Relaxed structures: amorphous Al0.8B0.2O0.91N0.39 on GaN

The learned potential PET-MAD made the insulator by melting and quenching. DFT then relaxed each cell, the stacks only partly.

A cell of the glass alone (Al45B11N22O51), relaxed in r2SCAN:
129
Lattice="11.8097 0.3414 -0.3283 0.3414 11.5935 0.1444 -0.3283 0.1444 11.5332" pbc="T T T"
Al 10.885 8.526 -0.078
Al 11.424 11.015 -0.135
O 4.601 11.65 0.056
Al 3.8 1.982 0.447
N 9.885 10.051 0.387
O 9.831 3.086 0.602
Al 2.969 11.109 0.636
B 3.713 5.044 0.853
Al 6.701 2.731 1.042
O 6.548 4.516 0.998
O 11.733 4.862 0.994
B 11.409 6.073 1.034
O 6.721 7.002 0.993
O 7.61 11.154 0.955
N 2.343 1.221 1.18
O 3.441 3.73 1.24
Al 5.884 11.421 1.242
N 11.082 7.316 1.273
O 11.97 11.803 1.348
O 5.332 1.635 1.4
O 4.315 5.979 1.755
N 2.912 9.734 1.845
Al 10.904 3.488 1.852
N 5.52 9.788 1.998
Al 8.97 10.512 2.002
Al 6.658 8.368 2.124
Al 1.012 0.942 2.26
Al 6.051 5.644 2.276
B 4.202 9.332 2.267
Al 2.356 3.254 2.622
O 7.449 2.53 2.65
O 8.224 9.026 2.776
N 0.639 2.614 3.044
O 11.902 9.444 2.968
Al 11.518 11.162 3.018
Al 11.601 7.637 3.052
Al 1.902 8.898 3.117
O 4.188 8.234 3.241
N 9.785 11.669 3.159
Al 3.51 6.491 3.283
Al 8.824 1.709 3.447
O 6.83 6.937 3.438
N 1.708 7.083 3.441
O 10.018 3.329 3.52
O 5.45 4.412 3.496
N 2.659 4.847 3.599
B 1.522 5.687 3.915
O 3.176 2.336 3.991
N 1.363 11.511 4.031
O 10.128 7.388 4.052
Al 8.428 7.804 4.087
Al 6.688 3.278 4.21
Al 11.701 3.859 4.452
N 0.263 5.35 4.493
Al 3.968 3.85 4.621
O 2.565 9.442 4.733
Al 1.879 1.397 4.753
O 7.645 4.769 4.76
O 4.599 6.638 4.906
B 2.26 10.768 4.955
N 8.131 2.237 5.079
Al 9.074 3.818 5.129
Al 4.13 8.511 5.088
Al 6.591 6.159 5.302
Al 10.785 6.309 5.421
O 5.446 9.665 5.443
O 5.4 3.008 5.488
O 0.841 2.36 5.773
N 7.919 7.393 5.783
N 10.504 4.516 5.963
N 2.834 11.587 5.957
B 6.221 10.424 6.108
O 3.297 4.583 6.18
Al 7.558 1.369 6.514
Al 4.061 6.168 6.639
O 3.573 7.927 6.698
N 7.062 11.244 6.714
B 8.806 7.179 6.869
N 10.271 7.274 6.911
N 5.829 5.51 6.977
Al 5.605 3.63 7.132
O 8.938 0.665 7.434
B 2.991 11.529 7.364
Al 0.918 2.047 7.511
O 11.103 2.397 7.767
O 6.804 2.456 7.769
Al 11.06 4.237 7.782
Al 2.78 4.277 7.865
O 2.127 0.942 7.995
O 1.149 3.746 8.043
O 8.192 6.716 8.135
O 3.648 10.528 8.106
Al 8.247 10.916 8.1
O 4.185 3.207 8.183
Al 10.848 8.466 8.162
Al 3.951 8.778 8.192
O 3.31 5.86 8.339
Al 6.384 6.665 8.309
O 9.25 9.492 8.255
N 5.711 8.355 8.399
Al 9.993 1.406 8.67
O 0.557 8.849 8.673
O 4.678 1.056 9.076
B 4.114 2.261 9.261
N 10.41 4.794 9.333
Al 9.369 6.216 9.439
B 8.84 8.739 9.404
Al 7.182 1.897 9.476
O 8.864 2.479 9.497
B 6.229 9.12 9.487
O 7.813 11.71 9.649
O 3.058 8.177 9.672
N 9.968 7.929 9.848
O 5.608 6.139 9.922
Al 3.792 6.539 9.893
Al 4.163 11.2 9.858
O 11.069 11.951 9.913
N 7.599 9.022 10.012
Al 1.517 9.221 10.063
O 5.462 10.043 10.148
O 3.459 2.716 10.336
Al 9.326 3.858 10.513
O 2.42 10.691 10.475
O 8.248 5.441 10.648
O 6.62 2.607 10.902
Al 7.94 10.566 10.999
O 3.092 5.642 11.176
Al 6.685 5.881 11.309
O 0.254 9.254 11.409

A cell of the glass alone (Al45B11N22O51), relaxed in r2SCAN:
129
Lattice="11.6559 -0.2505 -0.0013 -0.2505 11.1087 -0.0314 -0.0013 -0.0314 11.9503" pbc="T T T"
O 0.223 7.817 -0.008
Al 8.723 9.873 0.02
B 4.382 0.811 0.112
O 7.464 3.764 0.306
N 4.373 4.399 0.342
Al 3.693 8.865 0.315
O 6.974 9.931 0.439
O 9.328 8.398 0.615
Al 10.384 7.041 0.718
Al 0.815 9.201 0.841
O 9.738 0.192 0.866
O 1.447 1.105 1.043
Al 8.932 4.353 0.976
O 9.945 2.856 1.196
O 6.78 7.217 1.262
O 2.338 8.75 1.421
O 4.266 1.169 1.452
B 4.861 4.109 1.556
Al 6.2 8.88 1.694
O 4.6 9.37 1.984
O -0.184 9.706 2.139
Al 10.44 10.827 2.202
O 8.526 5.303 2.4
O 10.879 6.854 2.418
Al 1.658 0.988 2.79
N 5.185 3.68 2.771
Al 10.229 2.416 2.893
Al 7.449 6.777 2.94
O 11.463 1.117 3.008
Al 4.444 2.004 2.999
Al 3.152 9.133 2.966
O 6.777 8.572 3.332
O 9.411 10.025 3.326
O 2.665 2.308 3.419
Al 10.378 8.424 3.386
O 10.574 3.986 3.527
Al 9.927 5.76 3.472
N 2.187 10.643 3.659
O 6.029 6.108 3.793
O 8.943 7.293 3.843
O 8.847 1.715 3.857
O 3.399 7.687 3.88
Al 8.928 0 4.489
O 4.991 1.153 4.536
Al 5.503 4.528 4.466
B 6.604 9.105 4.621
Al 4.782 7.072 4.663
N 11.375 8.645 4.978
Al 3.583 0.209 5.11
Al 2.612 3.013 5.095
N 7.295 10.186 5.102
O 6.817 3.641 5.248
Al 11.069 4.026 5.235
O 10.504 5.719 5.21
Al 1.423 9.71 5.179
O 4.285 3.508 5.309
Al 8.233 2.628 5.353
O 5.628 8.453 5.431
N 1.077 3.788 5.623
O 9.993 0.297 5.899
O 4.77 5.882 5.968
Al 10.908 7.21 6.004
N 3.075 9.786 6.002
O 2.808 1.526 6.079
Al 5.541 2.365 6.076
O 9.836 2.995 6.055
O 7.252 1.508 6.31
O 0.684 10.9 6.313
Al 10.74 10.037 6.429
Al 7.018 10.928 6.684
Al 4.443 9.04 6.763
B 1.021 3.733 7.079
Al 10.453 1.574 7.21
Al 1.681 1.032 7.336
O 10.148 8.546 7.284
O 5.524 10.303 7.472
N 0.01 7.037 7.586
N 0.504 2.491 7.722
Al 4.844 6.079 7.718
O 5.096 2.243 7.763
N 1.405 4.844 7.904
O 4.225 7.752 7.941
O 8.078 10.566 8.004
O 10.83 -0.234 8.247
O 6.627 6.119 8.241
B 11.201 7.987 8.196
B 0.672 5.996 8.294
O 9.278 2.023 8.491
Al 9.312 9.494 8.811
B 5.891 10.221 8.821
O 1.755 0.653 9.04
O 8.617 7.981 9.32
N -0.1 8.965 9.333
Al 8.301 0.707 9.44
Al 5.419 1.942 9.448
O 9.098 4.469 9.392
Al 7.403 5.004 9.441
Al 6.997 7.538 9.429
N 4.041 5.667 9.464
B 9.438 2.964 9.594
Al 2.266 4.936 9.555
N 5.833 8.989 9.577
Al 0.153 10.791 9.624
N 6.453 0.322 9.653
Al 0.799 2.38 9.682
N 0.648 6.104 9.808
Al 4.177 7.636 9.85
O 10.825 3.189 10.086
N 6.431 3.517 10.057
Al 10.73 4.95 10.315
O 8.906 10.48 10.343
Al 0.968 7.841 10.35
N 2 3.454 10.507
O 2.682 8.292 10.603
N 8.595 2.206 10.698
Al 5.237 4.972 10.768
N 6.746 6.207 10.809
N -0.024 1.18 10.933
N 4.38 1.682 10.988
Al 5.88 10.173 11.006
B 7.441 3.092 11.069
Al 3.337 3.022 11.534
O 0.915 10.356 11.481
N 4.959 7.668 11.68
O 4.279 10.484 11.688
Al 10.079 1.629 11.758
B 0.903 0.581 11.86
O 10.003 5.41 11.912
B 6.175 6.985 11.921

A cell of the glass alone (Al45B11N22O51), relaxed in r2SCAN:
129
Lattice="11.3516 -0.0418 0.134 -0.0418 11.5799 0.1726 0.134 0.1726 11.6164" pbc="T T T"
O 3.39 4.042 0.201
O 8.505 6.675 0.264
Al 10.06 5.712 0.419
O 10.952 7.382 0.465
O 4.828 2.187 0.617
Al 4.41 8.148 0.581
Al 10.185 9.02 0.738
O 3.909 9.948 0.671
Al 1.843 4.454 0.815
Al 6.85 6.209 0.838
Al 6.624 1.667 1.003
O 2.682 7.769 1.023
Al 2.026 9.481 0.956
O 8.93 10.279 0.982
O 1.143 2.771 1.109
B 9.609 1.863 1.218
N 8.385 1.19 1.355
O 0.292 9.72 1.389
N 5.689 7.401 1.585
O 6.268 11.493 1.631
O 7.177 4.74 1.66
O 10.142 5.311 2.103
Al 4.682 10.876 2.055
O 10.335 2.393 2.257
N 3.493 0.612 2.396
B 0.461 2.348 2.396
O 2.087 5.247 2.356
Al 8.025 11.098 2.362
Al 4.34 2.274 2.451
O 6.14 2.375 2.61
Al 2.358 6.944 2.603
B 2.203 0.688 2.723
O 9.829 8.343 2.828
O 2.133 9.789 2.89
N 0.894 0.986 2.973
Al 7.087 3.798 3.078
Al 10.511 6.73 3.123
O 0.763 7.463 3.145
Al 0.426 9.227 3.13
Al 10.174 4.015 3.325
Al 5.36 7.862 3.338
O 0.504 3.418 3.4
O 7.603 9.742 3.526
N 4.998 9.822 3.528
O 9.416 11.286 3.58
N 3.516 3.234 3.71
Al 2.051 4.215 3.846
N 3.534 7.485 3.824
N 8.624 3.467 4.083
Al 3.34 9.344 4.071
Al 9.258 9.478 4.166
Al 10.929 0.143 4.305
O 6.047 4.376 4.344
O 10.33 5.637 4.505
Al 6.386 10.408 4.614
N 6.956 0.61 4.869
N 11.097 9.847 4.877
Al 8.472 1.783 5.008
Al 4.631 3.523 5.061
N 5.846 7.286 5.092
O 1.691 5.099 5.279
B 6.013 1.291 5.541
O 10.181 1.299 5.466
Al 6.133 5.563 5.601
Al 3.974 7.377 5.601
O 9.004 8.401 5.678
Al 8.786 4.427 5.75
Al 0.122 5.597 5.778
O 3.471 9.266 5.8
N 5.083 2.022 6.123
O 6.735 9.618 6.149
O 7.791 5.844 6.171
Al 7.353 7.749 6.152
Al 10.673 8.764 6.393
N 8.306 2.76 6.562
O 10.386 4.321 6.594
N 4.824 4.729 6.562
O 0.189 7.219 6.573
Al 10.332 2.517 6.961
O 0.614 2.298 7.32
N 3.217 7.125 7.297
Al 3.271 9.046 7.497
Al 5.096 3.131 7.601
Al 3.56 5.34 7.786
Al 6.258 9.547 7.775
B 8.021 2.706 7.934
Al 1.426 7.177 7.933
O 6.362 7.786 7.867
O 10.512 9.449 8.019
O 1.683 9.158 8.102
Al 1.654 3.286 8.213
O 3.392 3.469 8.191
O 1.409 5.195 8.19
O 4.626 9.894 8.294
N 6.73 2.897 8.557
O 9.238 2.596 8.676
O 7.598 10.034 8.865
O 8.752 7.531 9.091
Al 9.223 9.16 9.157
O 4.54 5.848 9.292
Al 5.649 7.289 9.394
Al 0.502 9.228 9.429
Al 0.34 5.085 9.728
N 0.698 7.365 9.652
B 7.314 11.072 9.807
O 0.953 3.352 9.856
O 8.436 0.2 9.968
B 6.571 3.064 9.954
O 3.331 11.544 9.965
B 5.494 5.164 10.068
Al 4.573 10.34 10.111
Al 8.439 6.263 10.167
N 5.369 3.771 10.345
O 6.072 11.219 10.258
Al 9.248 3.126 10.368
N 9.779 4.917 10.389
O 4.887 8.523 10.441
N 6.574 6.05 10.466
O 10.329 9.585 10.532
B 2.144 11.313 10.522
O 1.763 9.94 10.738
O 1.354 0.66 10.827
O 7.507 2.737 10.934
B 0.633 6.985 11.006
Al 0.738 2.2 11.151
N 0.842 5.608 11.419
Al 9.212 0.362 11.463
N 10.27 1.959 11.46
B 4.56 3.439 11.467

A cell of the glass alone (Al45B11N22O51), relaxed in r2SCAN:
129
Lattice="11.4194 0.3817 0.1469 0.3817 11.6621 0.0475 0.1469 0.0475 10.6147" pbc="T T T"
O 2.028 7.559 0.137
Al 2.302 9.253 0.127
Al 6.584 3.145 0.463
O 8.281 3.917 0.512
O 6.675 9.773 0.544
Al 10.98 11.469 0.483
Al 5.117 10.585 0.648
N 10.792 1.735 0.719
O 5.686 4.661 0.755
Al 1.074 6.307 0.825
O 1.147 10.418 0.826
N 7.459 1.511 1.021
N 2.261 2.475 0.989
O 10.784 7.04 1.139
O 3.745 9.54 1.121
O 4.888 2.309 1.268
Al 9.037 2.476 1.302
Al 7.456 5.42 1.282
B 10.234 5.935 1.693
Al 0.913 1.566 1.795
B 5.126 5.364 1.817
O 11.029 4.811 1.897
Al 3.536 3.164 2.219
O 5.733 11.348 2.189
Al 6.108 1.273 2.291
N 3.804 5.032 2.3
N 8.934 5.976 2.341
O 6.009 6.293 2.302
B 0.822 10.328 2.317
O 10.743 10.589 2.346
N 8.559 9.349 2.548
Al 6.789 9.856 2.508
N 1.503 6.078 2.64
B 9.915 9.567 2.744
O 7.241 4.106 2.77
Al 3.706 8.943 2.814
B 2.939 6.023 2.877
O 5.506 8.646 2.909
N 0.669 0.076 2.977
O 9.532 2.665 2.986
N 1.594 9.223 3.028
Al 8.886 7.616 3.107
O 0.634 2.626 3.412
Al 0.445 4.535 3.354
Al 8.9 4.327 3.515
Al 0.826 7.619 3.484
O 10.509 8.419 3.483
O 3.485 7.178 3.606
N 3.31 2.249 3.79
Al 10.758 1.721 3.896
N 5.84 2.042 4.007
Al 6.025 7.146 3.958
O 3.651 10.091 4.217
B 4.435 1.608 4.337
Al 6.445 3.813 4.333
Al 1.935 10.59 4.316
O 6.751 10.336 4.355
O 10.337 5.07 4.5
O 7.743 7.666 4.458
O 1.691 4.482 4.715
Al 1.914 2.746 4.773
O 5.86 5.465 4.779
O 8.1 3.666 5.069
Al 7.972 9.354 5.147
Al 5.149 10.48 5.063
O 1.062 7.083 5.218
N 4.422 0.615 5.398
Al 3.657 7.397 5.439
O 5.266 8.036 5.44
N 10.282 1.423 5.547
O 9.316 10.393 5.532
Al 5.918 1.652 6.017
N 1.059 10.343 5.976
Al 10.7 11.338 6.036
Al 8.857 2.402 6.087
O 3.588 5.775 6.123
Al 1.769 5.573 6.18
Al 10.111 5.282 6.251
Al 1.022 8.493 6.304
O 5.637 3.422 6.377
O 7.574 1.149 6.479
O 1.492 2.388 6.483
Al 5.368 5.245 6.536
O 2.767 8.325 6.631
O 0.329 4.75 6.843
O 4.969 10.124 6.843
N 9.334 6.761 6.946
O 7.408 9.468 6.868
O 9.737 3.685 7.022
B 8.008 6.66 7.031
N 6.701 6.582 7.198
Al 5.816 8.518 7.198
Al 8.228 11.082 7.232
Al 4.505 11.733 7.237
Al 11.408 3.452 7.481
O 5.172 1.338 7.686
O 11.331 8.887 7.716
O 9.962 11.359 7.695
O 2.46 0.184 7.766
Al 1.6 10.568 7.877
Al 2.143 1.859 8.067
O 1.957 6.368 8.05
Al 5.175 3.053 8.299
Al 10.176 7.771 8.327
O 5.201 4.854 8.364
Al 3.096 7.841 8.388
B 10.142 0.442 8.648
N 4.862 7.799 8.631
N 0.554 2.495 9.028
B 1.024 5.936 8.978
Al 5.934 6.362 8.988
O 2.397 9.429 8.968
O 7.697 11.361 8.953
N 3.376 2.781 9.067
O 11.788 11.656 9.127
N 9.647 1.671 9.176
O 11.161 6.586 9.169
O 6.554 2.593 9.416
N 8.828 8.464 9.4
Al 7.799 1.232 9.737
B 10.869 2.169 9.9
B 8.097 7.465 9.895
Al 1.903 3.436 10.069
O 1.54 5.152 10.095
Al 8.247 10.053 10.136
O 4.553 11.793 10.244
N 7.323 6.469 10.267
Al 3.855 1.753 10.579
O 9.615 10.965 10.613

A cell of the glass alone (Al45B11N22O51), relaxed in r2SCAN:
129
Lattice="11.7408 0.0077 0.0046 0.0077 11.0883 -0.0504 0.0046 -0.0504 11.2486" pbc="T T T"
Al 10.916 8.076 0.146
O 7.704 8.776 0.39
B 3.429 2.807 0.554
O 11.654 6.554 0.557
Al 1.715 7.1 0.738
Al 1.215 1.248 0.824
Al 9.816 0.568 0.871
N 8.675 2.047 0.965
O 5.704 6.934 1.011
O 2.131 2.708 1.11
Al 8.376 3.964 1.179
O 1.641 10.693 1.234
O 11.327 1.458 1.379
O 10.157 4.412 1.378
O 1.841 5.426 1.466
N 4.257 3.329 1.673
O 9.978 8.246 1.676
Al 11.736 5.322 1.796
Al 8.388 9.186 1.891
Al 10.689 2.901 2.081
O 7.675 5.439 2.247
Al 2.552 4.083 2.272
N 9.067 10.903 2.34
B 4.641 2.282 2.437
O 1.923 7.926 2.403
Al 6.542 6.884 2.498
O 7.313 3.259 2.671
Al 1.578 9.634 2.651
O 0.388 3.712 2.781
Al 8.214 1.602 2.852
N 4.937 1.263 3.223
Al 10.852 7.848 3.172
B 7.553 4.481 3.273
O 11.74 6.358 3.259
N 7.525 8.392 3.322
O 11.627 9.471 3.275
O 9.697 2.539 3.452
Al 10.348 10.701 3.627
O 1.889 2.225 3.982
N 2.287 4.637 4.045
Al 1.659 6.544 4.021
N 5.499 6.713 4.035
O 2.43 10.624 3.955
B 1.208 3.492 4.055
Al 4.138 11.05 4.299
O 7.833 4.706 4.534
O 7.475 1.296 4.564
Al 6.171 8.292 4.6
N 11.294 0.74 4.696
O 9.975 7.713 4.692
Al 1.372 0.778 4.831
Al 5.812 1.887 4.789
O 3.185 7.269 4.771
O 5.147 9.691 4.813
Al 10.583 2.399 4.946
B 4.415 6.554 4.892
Al 8.564 8.734 4.885
O 9.261 10.368 5.077
O 0.244 3.49 5.2
O 5.282 3.53 5.251
Al 3.576 4.221 5.295
O 0.962 6.837 5.737
N 4.697 0.84 5.913
Al 8.708 4.355 5.948
Al 8.534 0.785 6.112
N 4.278 5.754 6.158
Al 10.862 7.173 6.231
N 7.209 8.697 6.174
Al 11.128 10.788 6.248
N 9.312 2.618 6.251
O 11.521 9.101 6.313
O 2.735 3.126 6.44
O 9.905 5.539 6.434
Al 5.854 10.377 6.4
O 1.145 0.434 6.587
Al 2.681 7.032 6.573
Al 1.042 3.436 6.787
Al 5.697 4.591 6.774
O 7.117 0.434 7.107
Al 3.939 1.987 7.134
O 7.437 4.874 7.189
N 9.929 0.317 7.534
B 7.837 8.325 7.463
O 0.904 4.972 7.603
N 9.205 7.664 7.573
N 2.675 8.662 7.565
Al 0.845 8.912 7.679
O 4.973 3.307 7.836
Al 10.115 2.171 7.87
N 0.174 2.536 8.138
Al 8.861 5.725 8.086
N 5.296 10.06 8.232
O 11.495 7.547 8.256
Al 1.118 0.887 8.403
N 3.094 1.012 8.447
O 2.634 6.33 8.387
Al 3.449 10.24 8.351
B 10.191 7.799 8.617
B 1.661 5.442 8.692
N 7.196 8.542 8.709
Al 6.608 0.303 8.823
B 5.797 8.789 8.787
O 0.664 10.251 8.799
O 9.978 4.674 8.923
Al 11.598 4.195 9.01
Al 9.59 0.116 9.344
Al 3.139 7.88 9.33
O 4.979 7.833 9.398
O 9.456 1.996 9.483
O 6.385 1.937 9.611
Al 5.167 3.258 9.621
B 2.849 1.501 9.825
O 7.852 6.112 9.783
O 7.925 0.075 9.925
O 1.211 4.951 9.868
O 9.826 7.988 9.955
O 3.027 9.593 9.965
N 5.621 4.982 10.067
B 7.02 5.049 10.209
Al 7.982 7.88 10.212
N 1.592 0.988 10.327
Al 7.983 2.053 10.469
N 3.731 2.451 10.476
Al 1.441 10.152 10.542
O 10.437 10.658 10.744
O 7.726 3.964 10.786
Al 4.892 6.521 10.826
O 3.144 6.972 10.895
O 0.825 8.577 11.087

A cell of the glass alone (Al45B11N22O51), relaxed in r2SCAN:
129
Lattice="11.1601 -0.1382 -0.1383 -0.1382 11.703 -0.0354 -0.1383 -0.0354 11.5104" pbc="T T T"
Al 0.543 11.148 0.261
B 5.068 10.658 0.49
N 5.356 0.358 0.642
O 0.546 1.21 0.611
O 3.999 5.252 0.654
O 6.593 6.346 0.721
N 0.772 7.342 0.714
O 9.637 5.153 0.841
N 1.043 4.116 0.914
N 3.175 2.377 0.966
Al 7.935 7.656 1.004
Al 2.833 4.053 1.348
Al 0.193 5.734 1.33
O 1.71 10.122 1.323
N 4.225 9.908 1.41
O 10.411 9.923 1.515
O 6.96 8.908 1.581
B 3.003 10.518 1.735
Al 4.293 1.264 1.771
Al 0.37 2.493 1.814
O 7.426 3.518 1.834
Al 5.271 5.984 1.849
Al 0.604 8.771 1.805
Al 8.934 4.198 2.151
O 9.298 7.987 2.343
Al 5.442 8.848 2.393
O 3.078 0.024 2.522
O 10.108 2.922 2.524
B 9.5 9.509 2.475
O 4.621 7.355 2.59
O 2.938 4.695 2.991
O 5.132 1.971 3.146
Al 6.352 3.245 3.086
O 0.329 5.906 3.091
O 0.576 1.415 3.301
N 5.429 4.842 3.364
O 9.12 5.326 3.487
Al 10.259 7.016 3.546
O 0.49 8.622 3.588
N 8.875 10.087 3.6
B 4.072 4.584 3.835
Al 2.004 0.58 3.876
N 8.514 0.954 4.075
Al 10.209 1.757 4.055
Al 1.76 5.519 4.078
O 6.042 9.218 4.096
B 8.426 11.266 4.328
O 2.876 1.932 4.598
O 6.961 2.858 4.707
Al 10.324 4.698 4.697
Al 7.735 9.11 4.717
Al 4.583 1.479 4.79
O 4.577 11.521 4.874
B 7.855 1.823 5.032
O 0.995 4.229 5.031
Al 1.567 9.102 5.034
N 1.988 6.939 5.082
O 1.434 11.045 5.051
O 9.756 3.13 5.183
N 3.859 4.452 5.211
O 3.392 9.024 5.215
Al 4.888 9.924 5.207
Al 5.557 5.22 5.317
N 10.269 6.555 5.337
O 7.789 10.767 5.558
Al 3.587 7.306 5.735
O 10.638 0.88 5.794
Al 2.417 3.308 5.793
O 5.29 6.884 5.764
N 7.998 7.726 5.894
B 9.088 6.807 6.232
O 5.005 2.068 6.392
Al 0.687 7.023 6.354
Al 0.945 0.281 6.524
N 7.917 1.739 6.498
Al 6.541 2.944 6.725
O 6.616 4.715 6.685
O 1.743 1.855 6.845
Al 9.754 2.137 6.758
O 5.495 9.319 6.835
Al 6.403 7.77 6.89
N 1.021 8.772 6.851
Al 7.668 0.012 7.15
N 9.17 5.999 7.444
O 2.822 3.957 7.614
O 0.903 5.844 7.649
O 3.335 7.078 7.578
B 4.979 10.31 7.813
O 10.425 3.254 7.888
N 5.837 11.445 7.909
Al 5.07 1.297 8.035
Al 7.555 5.535 8.05
Al 2.568 8.626 8.02
Al 10.527 4.975 8.114
O 0.985 11.149 8.09
O 9.099 0.083 8.151
Al 2.569 5.586 8.206
N 3.66 10.059 8.343
Al 2.275 2.487 8.367
Al 0.178 9.449 8.379
O 6.029 2.73 8.483
O 9.608 9.025 8.477
N 6.747 7.174 8.596
O 3.469 1.231 8.794
Al 2.551 11.32 9.067
Al 8.217 8.174 9.273
Al 9.245 10.642 9.328
O 1.345 8.408 9.4
N 7.667 4.771 9.774
O 7.708 9.866 9.842
O 1.514 2.741 9.929
N 10.886 5.406 9.922
Al 6.31 3.576 9.99
O 5.042 5.11 10.126
N 2.518 5.56 10.106
O 10.643 10.482 10.287
Al 6.642 6.291 10.385
Al 1.002 7.01 10.488
B 6.724 10.602 10.489
Al 1.016 4.329 10.579
O 7.138 0.232 10.703
Al 9.163 5.552 10.66
O 1.975 11.629 10.709
B 3.813 5.32 10.756
N 8.38 7.236 10.816
O 5.617 9.975 10.961
O 6.078 2.35 11.145
B 6.154 1.019 11.335
Al 1.957 1.606 11.263
